Relaxed surfaces of Sc3Al2ZnGaO10 (Cm)

Miller indices refer to the conventional cell with roughly a = 5.6 Å, b = 9.7 Å, c = 20.1 Å, beta = 95.3°. A slab's termination, or an adsorbate's site, needn't be the most stable one. Unless it was free, the lattice is the bulk crystal's, which may come from another functional.

A (001) slab (6 Al, 3 Ga, 30 O, 9 Sc and 3 Zn atoms), relaxed in r2SCAN with the first 27 atoms held:
51
Lattice="5.6184 0 0 2.8092 4.8662 0 0 0 32.96" pbc="T T F"
O 1.781 0 11.924
O 4.74 1.692 11.925
O 1.931 3.174 11.925
O 3.747 0 13.554
Al 1.886 0 13.768
Al 4.684 1.612 13.768
Al 7.493 3.255 13.768
O 0.944 1.624 13.88
O 3.753 3.242 13.88
O 2.004 0 15.6
O 4.626 1.512 15.599
O 7.435 3.355 15.599
Sc 0.943 1.622 16.442
Sc 3.752 3.244 16.442
Sc 3.752 0 16.869
O 0.137 0 17.588
O 2.751 1.737 17.589
O 5.56 3.129 17.589
O 3.75 0 19.182
Al 0.011 0 19.427
Al 2.814 1.629 19.428
Al 5.623 3.237 19.428
O 0.944 1.618 19.564
O 3.754 3.248 19.564
O 5.476 0 21.255
O 2.888 1.511 21.254
O 5.698 3.355 21.254
O 3.832 0 7.45
O 0.897 1.553 7.603
O 3.706 3.313 7.603
Zn 2.823 1.599 7.864
Zn 5.632 3.268 7.864
Ga 5.593 0 7.956
O 5.564 0 9.876
O 2.851 1.567 9.922
O 5.66 3.299 9.922
Sc 0.957 1.64 10.787
Sc 3.766 3.226 10.787
Sc 3.734 0 11.05
Sc 0.95 1.602 22.062
Sc 3.759 3.264 22.062
Sc 3.725 0 22.449
O 1.782 0 23.216
O 4.732 1.705 23.264
O 1.923 3.161 23.264
Ga 4.716 1.658 25.147
Ga 1.907 3.209 25.147
Zn 1.839 0 25.214
O 3.858 0 25.425
O 6.516 1.715 25.649
O 3.707 3.151 25.649

A (130) slab (24 Al, 12 Ga, 120 O, 36 Sc and 12 Zn atoms), relaxed in r2SCAN with the first 84 atoms held:
204
Lattice="9.7316 0 0 1.6193 19.9624 0 0 0 25.8084" pbc="T T F"
O 1.721 6.418 10.775
O 8.003 6.464 10.768
Zn 1.653 8.42 10.909
Ga 4.872 8.373 10.948
Ga 8.093 8.375 10.908
O 4.872 10.638 10.902
O 4.871 6.455 10.961
O 1.534 10.587 11.079
O 8.224 10.629 11.09
Sc 4.856 13.977 11.221
Sc 8.075 13.979 11.179
Sc 1.638 14.23 11.19
O 1.621 16.687 11.315
O 4.861 17.013 11.335
O 8.103 17.013 11.331
Sc 9.729 0.036 11.472
Sc 4.861 19.572 11.453
Sc 8.104 19.572 11.452
O 9.731 2.346 11.58
O 3.238 2.728 11.596
O 6.486 2.727 11.603
Sc 3.228 5.258 11.708
Sc 6.487 5.257 11.734
Sc 9.745 5.684 11.728
O 6.494 8.672 11.774
O 9.658 8.264 11.9
O 3.335 8.665 11.922
Zn 3.241 10.987 11.974
Zn 6.496 10.986 11.993
Ga 9.761 11.112 11.974
O 3.194 13.007 12.06
O 6.479 13.003 12.132
O 9.766 12.98 12.058
O 4.862 0.717 12.31
O 1.733 0.708 12.509
O 7.995 0.707 12.507
Al 1.624 2.548 12.533
Al 4.861 2.548 12.521
Al 8.104 2.547 12.53
O 8.236 4.376 12.539
O 1.501 4.375 12.554
O 4.856 4.366 12.746
O 4.781 14.974 13.077
O 8.19 14.974 13.063
O 1.607 14.968 13.198
Al 1.616 16.814 13.187
Al 4.87 16.813 13.205
Al 8.099 16.813 13.202
O 1.616 18.648 13.157
O 4.97 18.639 13.348
O 7.997 18.64 13.346
O 3.137 6.333 13.574
O 6.587 6.286 13.582
Ga 3.227 8.243 13.714
Zn 6.519 8.288 13.715
O 9.738 10.506 13.708
O 9.737 6.324 13.768
Ga 9.738 8.242 13.754
O 3.359 10.497 13.896
O 6.4 10.456 13.886
Sc 3.21 13.847 13.985
Sc 9.722 13.845 14.028
Sc 6.504 14.098 13.996
O 6.487 16.556 14.121
O 3.237 16.881 14.138
O 9.727 16.881 14.141
Sc 3.239 19.44 14.259
Sc 9.727 19.44 14.259
Sc 6.483 19.866 14.279
O 4.865 2.215 14.386
O 1.62 2.596 14.409
O 8.104 2.596 14.403
Sc 1.621 5.126 14.541
Sc 8.094 5.127 14.514
Sc 4.88 5.552 14.534
O 1.628 8.541 14.58
O 4.792 8.132 14.706
O 8.202 8.534 14.728
Zn 1.63 10.854 14.799
Zn 8.107 10.855 14.78
Ga 4.895 10.981 14.78
O 4.9 12.849 14.865
O 1.614 12.872 14.939
O 8.06 12.875 14.866
O 8.147 15.397 7.424
O 1.621 15.359 7.478
O 4.813 15.377 7.45
O 1.613 18.791 7.534
O 4.932 18.852 7.675
O 8.037 18.863 7.675
Al 1.614 17.075 7.843
O 3.154 6.705 7.922
O 9.734 10.437 7.94
Al 4.876 17.113 7.867
Al 8.093 17.126 7.861
O 6.589 6.599 7.97
O 9.729 6.645 8.071
Zn 6.528 8.537 8.122
Ga 3.232 8.537 8.242
Ga 9.733 8.505 8.21
O 3.375 10.472 8.205
O 6.396 10.543 8.196
Sc 3.226 14.324 8.381
Sc 9.708 14.312 8.406
Sc 6.509 14.513 8.409
Sc 4.862 0.165 8.711
O 6.487 16.845 8.675
O 3.239 17.105 8.686
O 9.724 17.095 8.687
Sc 3.222 19.634 8.68
Sc 9.745 19.646 8.683
O 4.863 2.309 8.936
O 8.102 2.949 8.915
O 1.619 2.961 8.919
Sc 1.636 5.477 8.944
Sc 8.052 5.467 8.915
Sc 4.888 5.976 8.95
O 1.62 8.733 9.048
Zn 1.572 11 9.01
Zn 8.142 10.995 8.975
O 4.832 8.307 9.132
O 8.171 8.739 9.149
Ga 4.903 11.143 9.056
O 4.866 13.1 9.087
O 1.615 13.197 9.134
O 8.071 13.22 9.113
O 9.731 0.801 9.443
Al 9.727 2.754 9.645
O 3.06 0.756 9.653
O 6.663 0.755 9.662
Al 3.231 2.715 9.656
Al 6.494 2.71 9.666
O 3.426 4.588 9.679
O 6.302 4.571 9.718
O 9.724 4.624 9.918
O 3.325 15.1 10.266
O 9.654 15.101 10.292
O 6.464 15.095 10.4
O 6.481 18.792 10.371
Al 9.737 16.948 10.5
Al 3.231 16.953 10.498
Al 6.481 16.96 10.483
O 3.117 18.762 10.562
O 9.85 18.76 10.56
O 9.725 0.612 15.055
Al 3.238 2.392 15.229
Al 6.49 2.39 15.23
Al 9.727 2.433 15.229
O 3.114 0.559 15.291
O 6.62 0.562 15.294
O 3.392 4.219 15.301
O 6.339 4.213 15.314
O 9.717 4.256 15.544
O 9.578 14.836 15.827
O 3.456 14.793 15.88
O 6.504 18.635 15.939
O 6.419 14.834 16.047
Al 3.255 16.664 16.068
Al 6.472 16.718 16.051
Al 9.742 16.681 16.063
O 3.036 18.572 16.169
O 9.912 18.565 16.186
O 7.861 6.067 16.442
O 1.82 6.01 16.478
Ga 8.115 8.002 16.577
O 4.883 10.904 16.588
O 4.862 6.095 16.711
Ga 4.846 7.99 16.656
Zn 1.651 8.098 16.703
O 1.441 10.347 16.726
O 8.369 10.379 16.739
Sc 4.85 13.339 16.829
Sc 8.008 13.776 16.754
Sc 1.697 14.071 16.758
O 1.636 16.283 16.782
O 8.104 16.913 16.826
O 4.862 17.013 16.829
O 9.728 2.116 17.025
O 3.238 2.457 17.044
O 6.482 2.453 17.047
Sc 4.831 19.258 17.022
Sc 8.132 19.281 17.032
Sc 1.619 19.836 17.023
Sc 6.463 4.744 17.304
Sc 3.235 4.754 17.298
Sc 9.739 5.376 17.343
O 6.484 8.61 17.257
Ga 9.794 11.282 17.316
O 3.367 8.68 17.445
Zn 6.59 10.68 17.433
O 9.662 7.563 17.469
Zn 3.189 10.725 17.47
O 3.081 12.752 17.625
O 6.612 12.652 17.679
O 9.761 12.992 17.71
Al 4.859 2.169 17.863
Al 1.618 2.268 17.87
Al 8.107 2.277 17.864
O 4.862 0.423 17.971
O 1.712 0.523 18.099
O 8.012 0.532 18.102
O 8.19 4.001 18.224
O 1.526 3.984 18.252
O 4.863 3.869 18.383

A (20-1) slab (24 Al, 12 Ga, 120 O, 36 Sc and 12 Zn atoms), relaxed in r2SCAN with the first 84 atoms held:
204
Lattice="9.7323 0 0 4.8662 19.9626 0 0 0 25.8277" pbc="T T F"
O 4.866 6.458 10.894
O 1.58 6.428 10.966
O 8.152 6.428 10.966
Ga 4.866 8.325 10.988
Zn 8.121 8.449 11.024
Zn 11.343 8.449 11.024
O 8.025 10.77 11.08
O 11.44 10.77 11.08
O 4.866 11.166 11.241
Sc 4.866 13.753 11.261
Sc 8.126 14.177 11.307
Sc 11.339 14.177 11.307
O 8.114 16.707 11.421
O 11.351 16.707 11.421
O 4.866 17.089 11.435
Sc 4.866 19.399 11.546
Sc 8.11 19.826 11.566
Sc 11.355 19.826 11.566
O 3.242 2.422 11.688
O 6.49 2.422 11.688
O 9.732 2.748 11.697
Sc 9.732 5.206 11.794
Sc 3.219 5.456 11.849
Sc 6.513 5.456 11.849
O 3.353 8.807 11.912
O 6.379 8.807 11.912
Zn 9.732 11.018 12.049
O 9.732 8.84 12.085
Ga 3.221 11.06 12.094
Ga 6.511 11.06 12.094
O 9.732 13.025 12.065
O 6.6 12.971 12.237
O 12.864 12.971 12.237
O 1.512 0.664 12.479
O 8.221 0.664 12.479
Al 1.612 2.49 12.623
Al 4.866 2.489 12.634
Al 8.121 2.49 12.623
O 4.866 4.336 12.616
O 4.866 0.654 12.665
O 1.692 4.328 12.766
O 8.04 4.328 12.766
O 4.866 14.937 13.062
O 8.221 14.927 13.283
O 11.243 14.927 13.283
Al 4.866 16.755 13.301
Al 8.104 16.755 13.295
Al 11.361 16.755 13.295
O 7.995 18.595 13.318
O 11.47 18.595 13.318
O 4.866 18.586 13.513
O 9.732 6.325 13.7
O 3.286 6.296 13.772
O 6.446 6.296 13.772
Ga 9.732 8.193 13.794
Zn 3.255 8.317 13.83
Zn 6.477 8.317 13.83
O 3.159 10.638 13.886
O 6.574 10.638 13.886
O 9.732 11.033 14.047
Sc 9.732 13.62 14.067
Sc 6.473 14.044 14.113
Sc 12.992 14.044 14.113
O 6.485 16.575 14.227
O 12.98 16.575 14.227
O 9.732 16.956 14.242
Sc 9.732 19.267 14.352
Sc 6.488 19.693 14.372
Sc 12.976 19.693 14.372
O 1.624 2.29 14.494
O 8.108 2.29 14.494
O 4.866 2.615 14.503
Sc 4.866 5.074 14.6
Sc 1.647 5.323 14.655
Sc 8.085 5.323 14.655
O 8.219 8.674 14.718
O 11.246 8.674 14.718
O 4.866 8.708 14.891
Zn 4.866 10.885 14.856
Ga 8.087 10.928 14.9
Ga 11.378 10.928 14.9
O 4.866 12.893 14.871
O 7.998 12.839 15.043
O 11.466 12.839 15.043
O 4.866 15.442 7.424
O 8.21 15.3 7.601
O 11.255 15.3 7.601
O 8.013 18.769 7.726
O 11.452 18.769 7.726
O 4.866 18.882 7.853
O 9.732 6.448 8.036
Al 8.107 17.021 7.962
Al 11.358 17.021 7.962
Al 4.866 17.134 7.957
O 3.272 6.585 8.29
O 6.461 6.585 8.29
O 3.142 10.713 8.261
O 6.591 10.713 8.261
Ga 9.732 8.169 8.421
Zn 3.233 8.617 8.357
Zn 6.499 8.617 8.357
O 9.732 11.603 8.478
Sc 9.732 13.966 8.479
Sc 6.447 14.526 8.53
Sc 13.018 14.526 8.53
Sc 1.653 0.026 8.795
Sc 8.079 0.026 8.795
O 6.484 16.845 8.78
O 12.981 16.844 8.78
O 9.732 17.192 8.799
Sc 9.732 19.426 8.795
O 1.63 2.357 9.002
O 8.103 2.357 9.002
O 4.866 3.017 9.005
Sc 4.866 5.422 9.027
Zn 4.866 11.204 9.008
Sc 1.683 5.612 9.088
Sc 8.049 5.612 9.088
O 8.284 8.898 9.097
O 11.181 8.898 9.097
O 4.866 13.277 9.141
Ga 8.05 11.27 9.205
Ga 11.414 11.27 9.205
O 4.866 8.908 9.294
O 7.908 13.226 9.345
O 11.557 13.226 9.345
O 3.439 0.73 9.645
O 6.294 0.73 9.645
Al 3.271 2.62 9.747
Al 6.462 2.62 9.747
Al 9.732 2.576 9.778
O 9.732 4.458 9.797
O 9.732 0.67 9.877
O 3.102 4.482 9.985
O 6.63 4.482 9.985
O 9.732 15.054 10.257
O 6.362 15.083 10.522
O 13.103 15.083 10.522
O 6.62 18.742 10.532
O 12.845 18.742 10.532
Al 6.495 16.906 10.594
Al 9.732 16.88 10.595
Al 12.97 16.906 10.594
O 9.732 18.696 10.768
O 3.369 0.541 15.261
O 6.364 0.541 15.261
Al 3.257 2.35 15.327
Al 6.475 2.35 15.327
Al 9.732 2.346 15.34
O 9.732 4.204 15.4
O 9.732 0.512 15.453
O 3.193 4.205 15.565
O 6.539 4.205 15.565
O 9.732 14.703 15.849
O 6.308 14.723 16.143
O 13.157 14.723 16.143
Al 6.499 16.589 16.169
Al 9.732 16.56 16.167
Al 12.965 16.589 16.169
O 6.67 18.547 16.169
O 12.794 18.547 16.169
O 9.732 18.506 16.381
O 1.595 6.082 16.71
O 8.137 6.082 16.71
Ga 4.866 8.179 16.72
O 8.086 10.56 16.661
O 11.379 10.56 16.661
O 4.866 6.236 16.756
Zn 8.201 8.321 16.828
Zn 11.264 8.321 16.828
O 4.866 11.02 16.767
Sc 4.866 13.337 16.842
Sc 8.126 13.848 16.899
Sc 11.339 13.848 16.899
O 8.115 16.344 16.906
O 11.35 16.344 16.906
O 4.866 16.996 16.892
O 3.239 2.194 17.138
O 6.493 2.194 17.138
O 9.732 2.466 17.149
Sc 4.866 19.136 17.115
Sc 8.128 19.632 17.144
Sc 11.337 19.632 17.144
Sc 9.732 4.813 17.385
Sc 3.2 4.981 17.456
Sc 6.532 4.981 17.456
O 3.362 8.839 17.607
O 6.37 8.839 17.607
Ga 3.215 10.772 17.56
Ga 6.517 10.772 17.56
Zn 9.732 10.851 17.718
O 9.732 12.807 17.729
O 9.732 8.819 17.868
O 3.121 12.6 17.875
O 6.611 12.6 17.875
Al 1.605 2.18 17.964
Al 4.866 2.234 17.975
Al 8.127 2.18 17.964
O 1.548 0.443 18.151
O 8.184 0.443 18.151
O 4.866 0.518 18.292
O 4.866 3.958 18.317
O 1.678 3.907 18.402
O 8.055 3.907 18.402

A (20-3) slab (24 Al, 12 Ga, 120 O, 36 Sc and 12 Zn atoms), relaxed in r2SCAN with the first 101 atoms held:
204
Lattice="9.7323 0 0 4.8662 20.9911 0 0 0 28.5193" pbc="T T F"
O 4.866 13.547 11.671
O 7.995 19.457 11.699
O 11.47 19.457 11.699
O 7.998 13.449 11.821
O 11.466 13.449 11.821
O 4.866 19.397 11.884
Sc 9.732 5.208 11.987
Ga 4.866 8.429 12.044
O 6.485 17.268 12.034
O 12.98 17.268 12.034
Al 1.612 2.369 12.06
Al 4.866 2.365 12.071
Al 8.121 2.369 12.06
Sc 3.219 5.434 12.107
Sc 6.513 5.434 12.107
Zn 8.121 8.539 12.113
Zn 11.343 8.539 12.113
O 9.732 17.631 12.15
O 4.866 4.15 12.546
O 1.692 4.102 12.689
O 8.04 4.102 12.689
O 8.025 10.76 12.787
O 11.44 10.76 12.787
Sc 9.732 19.828 12.874
O 4.866 11.098 13.048
Sc 6.488 20.234 13.008
Sc 12.976 20.234 13.008
O 3.353 8.646 13.063
O 6.379 8.646 13.063
O 9.732 15.123 13.142
O 9.732 8.632 13.24
O 6.377 15.055 13.353
O 13.087 15.055 13.353
O 1.624 1.676 13.809
O 8.108 1.676 13.809
Zn 9.732 10.739 13.787
Ga 3.221 10.769 13.842
Ga 6.511 10.769 13.842
Sc 4.866 13.586 13.759
O 4.866 1.987 13.905
Sc 8.126 13.982 13.916
Sc 11.339 13.982 13.916
Al 6.495 16.813 13.852
Al 9.732 16.812 13.858
Al 12.97 16.813 13.852
O 9.732 5.777 14.123
O 8.221 20.762 14.101
O 11.244 20.762 14.101
O 3.286 5.729 14.185
O 6.446 5.729 14.185
O 9.732 12.67 14.339
O 4.866 20.702 14.279
O 6.603 18.579 14.367
O 12.861 18.579 14.367
O 3.132 12.572 14.49
O 6.6 12.572 14.49
O 9.732 18.519 14.552
Al 3.255 1.491 14.728
Al 6.478 1.491 14.728
Al 9.732 1.487 14.739
Sc 4.866 4.331 14.656
Ga 9.732 7.552 14.713
O 8.114 16.39 14.703
O 11.351 16.39 14.703
Sc 1.647 4.556 14.776
Sc 8.085 4.556 14.776
Zn 3.255 7.661 14.781
Zn 6.477 7.661 14.781
O 4.866 16.754 14.819
O 9.732 3.272 15.215
O 3.174 3.225 15.358
O 6.558 3.225 15.358
O 3.159 9.883 15.456
O 6.574 9.883 15.456
Sc 4.866 18.951 15.543
O 8.219 7.768 15.732
O 11.246 7.768 15.732
O 9.732 10.221 15.716
Sc 8.11 19.356 15.676
Sc 11.355 19.356 15.676
O 4.866 14.245 15.811
O 4.866 7.754 15.908
O 8.221 14.177 16.021
O 11.243 14.177 16.021
Sc 9.732 12.708 16.428
O 3.242 0.798 16.478
O 6.49 0.798 16.478
Zn 4.866 9.862 16.456
Ga 8.087 9.891 16.51
Ga 11.378 9.891 16.51
Al 4.866 15.934 16.527
Al 8.104 15.935 16.521
Al 11.361 15.935 16.521
O 9.732 1.109 16.574
Sc 3.26 13.104 16.585
Sc 6.473 13.104 16.585
O 4.866 4.899 16.792
O 6.378 19.884 16.77
O 13.087 19.884 16.77
O 1.58 4.851 16.853
O 8.152 4.851 16.853
O 7.986 12.574 7.399
O 11.479 12.574 7.399
Zn 9.732 12.744 7.827
O 9.732 17.164 7.825
O 4.866 13.253 7.888
O 6.394 16.999 7.945
O 13.071 16.999 7.945
Ga 3.15 12.804 8.436
Ga 6.583 12.804 8.436
Sc 4.866 15.509 8.454
Sc 8.15 15.995 8.653
Sc 11.314 15.995 8.653
Al 6.493 18.538 8.776
Al 12.971 18.538 8.776
Al 9.732 18.632 8.806
O 9.732 14.642 8.963
O 6.594 20.282 9.038
O 12.871 20.282 9.038
O 6.678 14.6 9.128
O 12.787 14.6 9.128
O 9.732 20.341 9.19
O 8.115 18.12 9.522
O 11.35 18.12 9.522
O 4.866 18.463 9.622
O 3.114 11.763 10.018
O 6.618 11.763 10.018
Sc 4.866 20.634 10.225
Sc 3.223 0.149 10.392
Sc 6.509 0.149 10.392
O 9.732 11.512 10.43
O 4.866 16.001 10.486
O 4.866 9.42 10.596
Zn 4.866 11.286 10.823
O 8.236 15.953 10.75
O 11.229 15.953 10.75
Sc 9.732 14.551 11.042
Ga 8.068 11.742 11.116
Ga 11.397 11.742 11.116
Sc 6.448 14.788 11.221
Sc 13.016 14.788 11.221
O 3.244 2.363 11.268
O 6.488 2.363 11.268
Al 4.866 17.661 11.27
Al 8.099 17.679 11.286
Al 11.366 17.679 11.286
O 1.455 0.585 11.421
O 8.278 0.585 11.421
O 9.732 2.887 11.393
O 4.866 0.484 11.623
O 1.574 6.597 11.641
O 8.158 6.597 11.641
O 4.866 6.578 11.689
O 9.732 19.812 16.93
O 4.866 11.781 17.016
O 7.939 17.783 17.106
O 11.525 17.783 17.106
O 8.03 11.615 17.201
O 11.434 11.615 17.201
O 6.489 15.499 17.217
O 12.976 15.499 17.217
Al 1.615 0.629 17.306
Al 4.866 0.602 17.284
Al 8.117 0.629 17.306
Sc 9.732 3.407 17.297
O 9.732 16.069 17.34
O 4.866 17.701 17.296
Sc 3.238 3.641 17.389
Sc 6.494 3.641 17.389
Ga 4.866 6.654 17.407
Zn 8.199 6.693 17.481
Zn 11.265 6.693 17.481
O 4.866 2.364 17.775
O 1.725 2.341 18.005
O 8.007 2.341 18.005
Sc 9.732 18.088 18.17
O 3.313 6.857 18.405
O 6.42 6.857 18.405
Sc 6.469 18.574 18.353
Sc 12.995 18.574 18.353
O 9.732 6.775 18.705
O 6.483 20.96 18.998
O 12.982 20.96 18.998
O 4.866 0.258 19.078
O 9.732 3.801 19.324
O 3.412 3.819 19.494
O 6.32 3.819 19.494
O 8.192 19.037 19.52
O 11.272 19.037 19.52
O 4.866 19.082 19.693
Zn 2.909 5.685 19.819
Zn 6.824 5.685 19.819
Al 4.866 20.84 19.832
Al 8.107 20.764 19.789
Al 11.357 20.764 19.789
Sc 4.866 2.342 19.856
Sc 1.657 2.74 20.073
Sc 8.076 2.74 20.073
Ga 9.732 5.534 20.133
O 3.164 1.338 20.642
O 6.568 1.338 20.642
O 9.732 1.446 20.592
O 1.572 5.16 20.971
O 8.16 5.16 20.971

A (023) slab (18 Al, 9 Ga, 90 O, 27 Sc and 9 Zn atoms), relaxed in r2SCAN with the first 56 atoms held:
153
Lattice="5.6184 0 0 -0.9393 24.7131 0 0 0 26.7692" pbc="T T F"
O 4.684 24.216 11.237
O 4.816 2.053 11.376
O 3.687 4.551 11.421
Sc 1.88 21.202 11.41
Sc -0.021 10.167 11.466
Al 0.935 7.058 11.746
O 2.814 6.96 11.802
O 4.765 17.824 11.892
Sc 0.003 3.936 12.008
O 3.65 9.497 11.957
O 4.714 12.054 12.044
O -0.072 15.054 12.044
Zn 2.771 17.735 11.957
Zn 1.868 14.675 12.201
O 0.057 20.341 12.198
O 2.811 0.767 12.318
O 1.01 22.915 12.323
Al 4.69 0.569 12.463
Sc 2.832 11.343 12.647
Sc 4.689 22.179 12.743
O 1.812 3.078 12.779
O 0.877 5.639 12.908
O -0.001 8.182 12.92
Al 3.756 8.009 13.046
O 2.909 15.982 13.24
Sc 2.813 4.894 13.317
O 0.991 10.496 13.323
Ga 0.004 18.743 13.258
O 2.866 21.167 13.326
O 1.904 13.061 13.42
O 1.814 18.508 13.507
O 3.598 23.807 13.542
Ga 4.646 15.525 13.575
O 0.005 1.415 13.849
Al 1.875 1.53 13.777
O 4.621 3.9 13.902
Sc 0.023 12.272 13.915
O 3.874 6.532 14.128
Al 0.935 8.962 14.347
Sc 1.855 22.784 14.291
O 2.814 8.878 14.423
O 3.801 11.372 14.519
O -0.072 16.842 14.486
Ga 2.813 19.674 14.529
O 4.64 14.016 14.68
O 4.623 19.365 14.678
O -0.117 22.229 14.698
Zn 1.868 16.578 14.801
O 1.01 24.7 14.761
Sc 0.003 5.508 14.878
Al 4.684 2.481 15.075
O 2.814 2.377 15.164
O 2.006 4.927 15.303
O 0.877 7.425 15.347
Sc 4.689 24.077 15.336
Sc 2.789 13.042 15.393
O 1.376 23.666 7.368
Sc 4.422 17.878 7.908
O 1.153 15.192 7.984
O 2.572 17.422 8.03
O 0.663 6.602 8.08
O -0.077 3.957 8.174
O 3.468 13.064 8.234
O 3.737 19.7 8.192
Al 3.86 4.131 8.306
O 1.659 9.644 8.302
Zn -0.507 14.41 8.324
Sc 2.936 0.473 8.384
Zn 4.688 11.697 8.626
Al 0.891 22.557 8.581
O 3.451 2.523 8.709
Sc 0.183 8.357 8.707
O -0.814 22.378 8.831
O 4.806 0.24 8.872
O 2.843 5.275 9.034
Al 0.942 5.226 9.078
Ga 2.408 15.789 9.132
Sc 1.966 19.053 9.084
O 4.363 16.087 9.259
O 1.167 20.95 9.336
Sc -0.033 2.073 9.449
O 0.009 18.448 9.39
O 3.915 7.707 9.48
Ga 2.105 12.759 9.54
O 0.272 13.03 9.489
O 4.74 10.172 9.551
Sc 2.806 9.353 9.825
Sc 4.662 20.41 9.836
Al 3.82 23.416 9.845
O 1.905 23.487 9.904
O 1.712 1.048 9.972
O 1.113 3.647 10.264
Al 3.784 6.218 10.39
O 2.798 14.223 10.545
O 0.017 5.934 10.59
O 1.012 8.505 10.646
O 1.72 16.731 10.631
Ga -0.111 16.823 10.576
O 2.03 11.336 10.737
O 2.834 19.425 10.796
O 3.703 21.917 10.947
Sc 2.746 2.686 10.982
Zn 4.678 13.633 10.963
Al 0.904 24.362 11.195
O -0.003 9.877 15.591
Al 3.797 9.892 15.586
Zn -0.012 20.667 15.728
Sc 2.88 6.817 15.849
O 0.964 12.31 15.806
O 1.782 14.868 15.973
Zn 4.753 17.348 16.141
O 2.838 17.611 16.147
O 1.874 20.211 16.069
O 2.773 22.884 16.14
O 4.733 1.042 16.188
O -0.001 3.628 16.224
Al 1.861 3.338 16.41
O 4.541 5.905 16.604
O 3.872 8.484 16.831
Sc 2.868 0.36 16.913
Al 0.841 10.808 16.902
O 2.763 10.768 16.879
Sc 0.015 13.785 16.909
Sc 0.054 7.539 17.284
O 0.004 24.1 17.279
O 1.697 1.89 17.44
O 3.496 13.308 17.448
O 4.72 15.748 17.394
O 4.649 21.289 17.426
Ga 2.705 21.451 17.372
Sc 2.747 15.193 17.638
Ga 2.103 18.363 17.649
O 0.219 18.181 17.738
O 2.756 4.323 17.769
Al 4.662 4.372 17.76
O -0.149 11.868 17.909
O 0.809 9.328 17.971
O 2.128 7.036 18.077
Ga 0.142 22.61 18.116
Sc 5.451 1.259 18.154
Al 3.767 11.687 18.188
Zn 4.815 19.591 18.344
Sc 2.678 9.075 18.421
Al 1.729 5.44 18.526
O 2.987 19.658 18.516
O 3.01 24.688 18.468
O 1.02 14.499 18.587
O 4.876 2.968 18.739
O 0.059 5.587 18.714
O 1.464 21.668 18.731
O 2.182 16.827 18.788
Sc 0.304 16.233 18.89
O 3.307 10.605 19.428
